Relaxed structures: amorphous Sr47Al34Hf19 oxide

A learned potential made each cell by melting and quenching, and DFT then relaxed it at 0 K.

A cell of the glass, with its volume free (Al14Hf8O57Sr20), relaxed in r2SCAN+rVV10:
99
Lattice="11.3744 0 0 0 11.3744 0 0 0 11.3744" pbc="T T T"
Sr 3.077 1.914 0.267
O 7.593 9.166 0.392
O 4.071 10.071 0.381
Al 8.104 11.007 0.536
O 7.558 1.423 0.584
O 0.139 1.722 0.67
O 1.835 4.048 0.695
O 8.607 6.486 0.883
Al 8.972 8.198 0.923
O 1.31 9.219 1.042
Al 7.143 5.508 1.114
O 5.726 6.439 1.302
Sr 0.421 6.952 1.325
O 10.163 4.137 1.559
Sr 11.221 10.973 1.692
Hf 0.516 3.218 1.809
Sr 3.548 5.344 1.832
Hf 2.815 9.912 2.003
O 4.378 2.936 2.063
O 2.338 0.427 2.161
O 9.868 8.794 2.252
Sr 5.977 9.414 2.301
O 8.059 10.869 2.353
Sr 6.534 2.117 2.649
O 7.416 4.583 2.551
O 3.972 8.427 2.835
Al 9.129 4.406 2.958
O 1.675 6.407 3.148
O 0.965 2.904 3.706
O 9.885 5.706 3.82
O 5.254 0.033 3.91
Sr 3.312 1.823 3.915
Hf 8.88 9.831 3.886
O 8.94 2.975 3.963
Sr 6.052 6.245 3.96
O 1.739 9.491 3.963
O 7.76 8.104 4.123
O 10.611 10.935 4.061
Hf 2.775 7.646 4.275
O 3.866 5.928 4.688
Al 0.304 9.832 4.942
Sr 0.82 5.076 5.034
Sr 10.756 1.714 5.125
O 6.479 2.208 5.191
O 10.37 8.568 5.193
Al 6.269 0.426 5.296
Al 7.852 3.277 5.346
Hf 9.238 6.887 5.288
O 7.847 10.901 5.314
O 7.475 5.009 5.602
O 1.702 7.153 5.939
O 4.105 8.325 5.886
O 2.752 1.676 6.375
O 0.734 10.466 6.492
Sr 3.236 10.559 6.535
O 8.878 2.739 6.635
O 10.309 5.758 6.644
O 0.329 3.271 6.811
Hf 3.552 6.433 6.822
O 8.026 7.311 6.821
O 5.679 0.068 6.923
Sr 6.27 8.926 6.915
O 2.755 4.572 7.013
Al 2.02 3.007 7.246
Al 7.152 5.854 7.162
O 5.507 6.341 7.388
Sr 0.179 8.002 7.486
Hf 10.068 3.866 7.818
Sr 8.246 0.587 7.88
Sr 4.612 2.119 8.087
O 7.895 4.897 8.469
O 2.747 7.068 8.526
Sr 0.86 0.514 8.652
O 10.171 2.11 8.817
O 8.622 9.58 8.846
O 2.242 2.589 8.953
O 3.085 10.744 9.034
O 7.056 2.347 9.29
O 0.172 9.651 9.27
O 5.478 9.261 9.418
Al 6.702 4.047 9.549
O 5.022 4.338 9.579
O 10.395 5.012 9.561
Sr 2.019 4.946 9.74
O 7.331 7.361 9.725
Al 7.198 9.19 9.928
Al 9.992 9.578 9.959
Sr 4.884 6.798 10.149
Al 4.494 10.61 10.074
Hf 8.816 6.169 10.171
Sr 2.181 8.74 10.215
O 4.867 0.977 10.323
O 7.153 11.031 10.285
Al 6.546 1.249 10.54
O 9.936 7.931 10.761
Sr 9.517 2.627 11.007
O 7.573 4.62 10.994
O 9.709 10.815 11.2
O 2.598 6.648 11.354

A cell of the glass, with its volume free (Al14Hf8O56Sr19), relaxed in r2SCAN+rVV10:
97
Lattice="11.3443 0 0 0 11.3443 0 0 0 11.3443" pbc="T T T"
Al 5.192 11.176 0.118
O 11.321 10.03 0.162
Hf 1.403 3.448 0.36
O 2.269 8.062 0.431
O 5.094 7.876 0.505
O 6.633 10.106 0.494
Sr 1.773 0.33 0.625
O 11.089 6.931 0.61
Hf 9.84 2.248 0.848
O 2.459 5.183 0.834
O 3.826 10.364 0.848
O 5.798 1.163 1.083
Sr 9.083 5.616 1.127
Al 3.682 8.632 1.234
Al 6.461 8.513 1.399
O 10.996 3.707 1.678
O 8.77 10.24 1.719
Al 10.519 10.429 1.684
O 2.216 2.382 1.855
O 10.944 0.734 1.966
Hf 7.334 0.35 2.141
O 7.611 7.355 2.059
O 8.372 1.974 2.276
Sr 1.217 7.177 2.645
O 11.179 9.277 2.815
O 3.313 8.271 2.889
O 5.829 9.207 2.885
Sr 3.602 4.028 2.994
O 5.278 5.961 3.095
O 8.169 4.942 3.346
Al 7.014 6.202 3.311
Sr 0.589 2.026 3.675
Sr 4.172 11.334 3.688
O 6.708 0.39 3.939
Sr 8.728 8.936 3.853
O 1.651 5.001 4.029
Hf 4.872 7.858 4.061
Al 0.497 10 4.282
O 1.696 11.28 4.334
Sr 7.297 2.823 4.356
O 4.105 2.224 4.605
Sr 10.48 4.999 4.562
O 6.803 7.333 4.704
O 1.234 8.584 5.031
O 10.345 10.627 4.981
O 9.718 2.82 5.139
O 9.614 7.023 5.3
O 4.325 9.367 5.335
O 3.388 6.875 5.503
Al 2.271 5.405 5.616
Al 2.803 8.557 5.814
Al 4.267 2.684 6.279
O 8.263 9.215 6.282
O 3.437 4.286 6.397
Hf 7.975 7.114 6.408
Al 9.561 10.377 6.524
O 6.014 2.692 6.613
O 7.124 5.291 6.624
O 0.873 5.446 6.668
Hf 9.573 2.13 6.931
Sr 1.603 11.321 6.936
O 8.619 0.442 7.054
Sr 0.081 7.748 7.234
Sr 6.398 10.418 7.207
O 2.481 9.029 7.41
O 3.425 1.74 7.58
O 0.017 1.932 7.634
Al 6.807 3.892 7.606
Sr 4.724 6.13 7.584
O 10.856 10.092 7.621
O 6.45 7.839 7.826
O 8.419 3.258 8.102
Sr 1.712 3.677 8.207
O 9.117 7.043 8.171
O 5.873 4.24 9.04
Al 3.366 1.277 9.317
O 2.087 0.056 9.44
Sr 9.61 4.946 9.384
Hf 7.788 7.935 9.355
O 7.415 9.986 9.373
Sr 10.85 0.17 9.504
O 3.26 6.41 9.532
O 0.586 7.869 9.633
Sr 2.93 9.134 9.615
O 4.87 0.459 9.858
O 0.625 4.738 10.125
Sr 6.942 2.24 10.207
O 2.789 2.626 10.326
O 7.474 6.448 10.564
Hf 1.637 6.409 10.698
O 9.203 8.802 10.685
O 0.103 2.018 10.947
Al 8.221 10.302 10.947
O 8.774 0.64 11.002
Sr 5.102 5.601 10.986
Al 10.912 8.393 10.977
O 8.728 3.575 11.16

A cell of the glass, with its volume free (Al14Hf8O57Sr20), relaxed in r2SCAN+rVV10:
99
Lattice="11.3462 0 0 0 11.3462 0 0 0 11.3462" pbc="T T T"
O 7.102 2.439 0.193
Sr 2.963 7.824 0.393
Hf 7.494 0.499 0.474
Sr 4.741 2.089 0.461
O 7.675 9.781 0.516
Al 4.559 5.03 0.629
Sr 7.581 4.629 0.915
O 5.549 6.413 0.884
Al 4.767 10.474 0.893
Hf 6.793 8.076 0.989
O 0.565 2.695 1.149
Al 10.72 3.979 1.369
O 2.981 4.877 1.428
O 4.912 8.844 1.38
O 8.457 7.039 1.506
O 0.049 5.567 1.743
O 5.359 3.975 1.884
O 5.322 0.123 2.299
O 3.163 1.751 2.338
O 8.108 0.338 2.428
O 9.348 3.734 2.379
Sr 9.391 9.396 2.379
Al 1.421 2.117 2.543
O 2.267 7.45 2.711
Hf 1.602 5.627 3.014
O 6.973 9.072 3.097
Hf 3.887 3.612 3.172
O 0.365 1.112 3.519
O 1.776 3.552 3.539
Sr 4.753 7.292 3.51
Al 6.828 10.816 3.479
Al 4.268 0.727 3.683
Sr 9.193 5.871 3.715
Sr 9.384 1.878 3.965
O 2.822 11.24 4.222
O 3.663 5.188 4.323
O 4.795 2.338 4.406
O 6.866 6.183 4.588
O 0.607 5.886 4.687
O 9.801 8.211 4.679
Sr 1.2 8.33 4.83
O 5.446 11.102 4.793
Al 1.341 0.554 4.855
O 7.953 11.135 4.95
O 3.775 8.211 5.482
Sr 7.234 8.308 5.536
O 9.337 4.022 5.615
Sr 6.051 4.365 5.77
O 0.705 10.629 5.892
Sr 2.035 4.15 6.095
O 1.76 1.66 6.195
Hf 6.587 0.481 6.37
Sr 9.764 9.972 6.385
Sr 3.369 10.401 6.401
O 10.118 1.344 6.601
Sr 10.289 6.263 6.628
O 7.409 2.285 6.703
Al 9.144 2.809 6.849
Al 4.099 7.478 7.015
O 0.744 7.664 7.065
O 3.346 5.936 7.417
O 5.761 7.724 7.48
Hf 0.481 0.789 7.602
O 4.911 0.855 7.645
O 7.177 10.424 7.557
O 8.528 7.622 7.67
O 3.516 3.405 8.077
O 5.943 5.068 8.241
O 3.267 8.49 8.247
O 2.416 0.124 8.437
Al 3.47 1.675 8.361
O 9.199 3.417 8.479
Hf 1.746 7.127 8.625
Hf 7.094 6.733 8.711
O 10.895 10.538 8.692
O 0.599 2.284 8.832
Al 4.18 4.925 8.833
O 0.005 5.612 8.949
Sr 5.217 9.782 9.1
Sr 6.873 2.826 9.161
Al 9.896 4.672 9.432
Sr 8.57 9.68 9.537
O 8.497 5.696 9.844
O 2.977 5.92 9.922
O 1.086 8.276 10.137
O 8.533 0.584 10.193
O 3.176 1.711 10.156
O 6.681 8.003 10.183
Al 0.161 9.802 10.24
Al 2.44 0.12 10.264
Sr 1.741 3.832 10.403
O 4.794 4.167 10.461
Sr 10.556 1.593 10.617
O 0.889 11.226 10.942
O 10.287 4.099 11.029
O 5.716 11.344 11.004
O 3.406 10.296 11.131
Sr 10.396 6.913 11.255
O 10.248 9.255 11.299

A cell of the glass, with its volume free (Al14Hf8O56Sr19), relaxed in r2SCAN+rVV10:
97
Lattice="11.285 0 0 0 11.285 0 0 0 11.285" pbc="T T T"
O 11.011 3.556 0.039
O 2.513 2.895 0.365
O 9.355 9.647 0.537
O 10.316 7.033 0.578
Hf 9.167 2.908 0.831
Sr 3.433 8.275 0.799
O 7.337 7.512 0.912
O 7.157 3.249 1.03
Al 1.096 3.558 1.148
Al 9.019 8.005 1.171
Al 6.344 8.947 1.314
O 1.778 5.238 1.382
Sr 4.679 2.79 1.502
O 4.42 0.473 1.615
O 4.419 5.212 1.707
O 9.22 1.248 1.934
Sr 2.059 0.319 2.116
O 7.349 10.123 2.108
O 9.309 4.297 2.288
Hf 9.52 10.493 2.423
O 0.702 2.586 2.542
O 5.212 8.384 2.518
O 0.155 10.26 2.525
Sr 6.747 1.002 2.73
Sr 6.964 5.183 2.652
Sr 10.748 6.064 2.821
O 9.358 8.307 2.913
Hf 3.011 5.47 3.098
O 2.817 7.398 3.409
O 2.972 10.03 3.726
O 3.258 3.385 3.766
Al 4.05 8.67 3.816
O 1.258 4.854 4.047
Sr 9.576 2.687 4.149
Al 1.512 2.9 4.059
O 6.967 3.146 4.086
Sr 7.234 8.864 4.277
O 8.814 11.031 4.259
Sr 0.923 9.048 4.47
O 1.869 1.19 4.736
O 4.733 5.318 4.83
O 7.28 6.652 5.065
O 9.922 5.17 5.239
O 6.294 0.616 5.292
O 4.968 8.896 5.257
Al 3.778 3.938 5.398
O 0.373 2.931 5.488
Sr 3.891 0.065 5.564
Al 7.943 0.09 5.73
Hf 6.627 2.647 5.98
Al 5.96 5.887 6.018
Al 8.599 5.957 6.028
O 4.625 2.632 6.116
Hf 0.539 4.902 6.146
O 8.424 1.713 6.188
O 0.819 6.923 6.161
Al 1.05 1.467 6.3
O 2.544 4.46 6.505
O 7.353 4.679 6.554
O 7.758 9.854 6.587
O 0.07 9.524 6.737
O 9.331 7.353 7.062
O 10.867 1.054 7.168
Al 11.139 7.853 7.29
O 5.269 6.498 7.48
Sr 5.448 8.918 7.549
O 2.298 1.137 7.557
Al 8.511 8.825 7.813
O 11.088 4.347 7.914
Al 10.883 10.765 7.902
Sr 9.151 2.934 8.04
O 3.176 9.373 7.962
Sr 2.774 6.672 8.095
O 6.546 2.52 8.21
Sr 4.024 2.765 8.437
O 9.572 9.916 8.682
O 0.385 7.488 8.895
O 7.326 8.406 8.978
Hf 2.55 10.766 9.143
O 0.577 11.131 9.324
Sr 0.887 2.519 9.417
O 2.364 4.496 9.395
O 4.016 0.63 9.799
O 8.101 4.533 9.941
Sr 10.412 5.652 9.945
Sr 6.406 6.394 9.871
Hf 6.856 2.912 10.192
O 8.763 1.941 10.289
Sr 7.907 10.761 10.307
O 3.862 6.705 10.392
O 5.047 3.939 10.451
Sr 0.071 9.101 10.686
O 6.267 1.122 11.05
Hf 3.345 4.915 11.016
O 2.356 10.001 11.004
O 5.479 9.653 11.234
Al 4.882 0.059 11.258

A cell of the glass, with its volume free (Al14Hf8O57Sr20), relaxed in r2SCAN+rVV10:
99
Lattice="11.4148 0 0 0 11.4148 0 0 0 11.4148" pbc="T T T"
Al 1.626 10.219 0.023
O 1.623 0.524 0.082
Al 8.867 5.676 0.567
Al 11.315 3.871 0.743
O 0.15 9.557 0.76
O 4.997 5.399 0.939
O 3.091 9.856 0.924
O 7.419 6.528 1.029
O 10.587 2.352 1.094
Al 3.665 8.211 1.1
Sr 8.349 8.766 1.104
Sr 0.199 7.042 1.33
Sr 6.073 3.274 1.472
O 1.462 4.198 1.537
O 10.213 5.038 1.575
Sr 3.323 0.787 1.732
O 2.474 7.13 1.73
O 7.868 1.593 2.079
O 10.096 0.018 2.446
Al 9.598 1.748 2.37
O 4.827 8.082 2.374
Hf 6.015 6.344 2.459
Al 11.11 10.016 2.454
O 4.029 2.847 2.819
O 10.14 8.609 2.994
Hf 2.673 4.253 3.145
O 6.793 4.724 3.192
O 7.346 7.817 3.336
Al 2.851 7.041 3.445
O 1.082 10.272 3.462
O 4.037 5.745 3.735
O 1.404 6.092 3.927
O 9.834 2.378 4.032
Sr 10.873 4.687 4.056
Al 8.897 7.956 4.134
O 3.664 11.185 4.054
Sr 8.349 0.061 4.248
O 1.699 3.233 4.441
Sr 5.514 9.176 4.431
Al 2.47 10.009 4.507
O 2.983 8.342 4.579
Sr 0.646 1.009 4.665
Sr 7.578 3.41 4.842
O 9.605 6.596 4.996
Sr 4.233 1.905 5.158
O 8.427 9.226 5.31
O 6.647 1.278 5.519
Sr 0.428 7.876 5.709
O 10.346 11.233 5.715
O 5.427 3.979 6.221
O 1.777 10.131 6.163
Sr 3.99 5.885 6.329
O 5.623 7.603 6.301
Al 9.431 10.01 6.564
O 5.536 10.422 6.677
O 2.436 1.328 6.753
Sr 8.135 7.009 7.029
Sr 10.019 1.656 7.309
O 8.107 3.301 7.27
Hf 6.595 0.486 7.385
O 10.132 8.68 7.408
O 8.407 11.185 7.413
Al 5.43 8.856 7.477
Al 6.361 3.713 7.631
O 0.717 3.69 7.7
O 1.383 6.763 7.66
Hf 2.26 10.79 7.95
O 3.773 9.126 8.189
Hf 1.903 2.264 8.38
O 5.82 2.228 8.462
O 9.883 5.581 8.493
O 6.841 8.558 8.544
O 0.682 0.671 8.604
O 6.901 5.008 8.705
Hf 0.383 5.349 8.831
O 3.898 6.105 8.812
O 3.552 0.578 8.951
Hf 2.697 7.577 9.142
Hf 8.692 4.094 9.196
O 6.491 11.216 9.329
O 9.233 2.199 9.503
O 3.289 3.141 9.545
Al 4.531 1.893 9.667
Sr 10.671 8.574 9.713
O 1.663 9.631 9.687
Al 7.411 9.761 9.732
O 1.199 6.665 10.258
O 0.214 4.1 10.435
Sr 6.02 6.678 10.352
Sr 4.566 10.272 10.432
O 8.974 10.265 10.381
Sr 10.814 0.707 10.78
O 3.853 7.823 10.821
Sr 7.604 1.143 11.003
O 8.195 4.3 11.101
Sr 3.004 5.027 11.133
O 6.533 9.17 11.138
O 9.652 7.059 11.222
O 5.103 1.509 11.273

A cell of the glass, with its volume free (Al14Hf8O56Sr19), relaxed in r2SCAN+rVV10:
97
Lattice="11.3272 0 0 0 11.3272 0 0 0 11.3272" pbc="T T T"
Sr 3.212 11.322 0.029
Al 5.861 2.439 0.342
Sr 8.13 5.468 0.353
Al 5.006 4.89 0.534
Sr 10.294 8.526 0.456
O 1.002 10.114 0.46
Al 1.925 5.568 0.71
Sr 7.924 0.244 0.77
O 1.27 7.165 0.773
Al 2.029 8.726 0.982
O 5.376 0.937 1.096
O 6.232 3.872 1.406
O 3.631 5.48 1.433
O 3.599 9.181 1.652
O 10.152 10.919 1.654
O 1.167 4.472 1.827
Sr 2.938 2.781 2.047
Sr 10.702 2.849 2.036
O 8.907 7.365 2.104
O 6.083 8.266 2.08
Al 0.547 10.661 2.187
O 1.83 0.582 2.336
O 9.082 4.577 2.443
O 1.046 8.998 2.723
O 8.763 1.683 2.993
Sr 4.229 7.22 3.012
Sr 4.915 10.694 3.022
O 7.582 10.463 3.055
Hf 7.588 8.47 3.246
Al 9.066 6.045 3.3
Hf 9.327 11.323 3.742
Sr 7.347 3.442 3.792
O 3.849 1.399 3.899
O 0.035 11.15 3.938
O 7.411 6.308 4.047
Sr 1.008 5.135 4.065
O 0.983 2.674 4.246
Hf 1.808 0.845 4.424
O 10.377 6.39 4.363
Al 1.544 8.9 4.424
O 2.395 7.305 4.63
O 2.76 10.172 4.72
O 6.243 8.55 4.89
O 9.038 8.877 4.874
Al 4.666 1.618 5.406
Al 6.443 6.859 5.433
Al 10.256 7.724 5.458
O 9.097 0.448 5.651
O 5.196 3.299 5.678
O 8.847 3.97 5.669
O 4.761 6.481 5.749
O 0.355 8.688 5.722
O 5.606 0.31 6.039
Al 3.051 6.565 6.082
O 2.433 4.91 6.153
O 0.999 0.641 6.309
Sr 10.6 2.392 6.406
Sr 4.395 9.332 6.351
Sr 7.497 10.139 6.447
O 3.253 1.931 6.458
Al 3.66 3.7 6.576
O 7.257 6.491 6.889
O 10.052 6.756 7.023
Sr 10.657 10.51 7.019
Hf 8.654 5.088 7.195
O 2.78 7.43 7.593
Hf 2.251 0.732 7.89
O 3.214 10.273 7.981
O 9.012 9.172 8.216
Sr 5.746 2.155 8.264
O 4.016 4.003 8.259
O 10.075 4.175 8.363
Sr 0.908 5.454 8.353
O 1.324 2.495 8.53
O 7.412 4.085 8.479
Sr 5.513 6.06 8.524
Al 9.934 7.692 8.517
O 9.537 1.253 8.578
O 6.202 8.563 8.753
Hf 1.992 8.918 8.857
O 0.938 10.746 8.882
O 0.227 7.873 9.098
O 3.703 1.322 9.281
Hf 8.854 2.823 9.443
Al 7.798 8.659 9.446
O 8.81 7.106 9.752
Hf 2.739 3.098 9.854
O 7.066 2.101 10.422
O 2.053 4.953 10.383
Sr 11.263 0.817 10.54
O 2.931 8.783 10.523
O 5.839 6.084 10.942
O 7.878 9.48 10.971
O 9.752 2.766 11.149
O 4.468 3.379 11.054
Sr 5.336 8.493 11.175
O 1.896 2.046 11.307
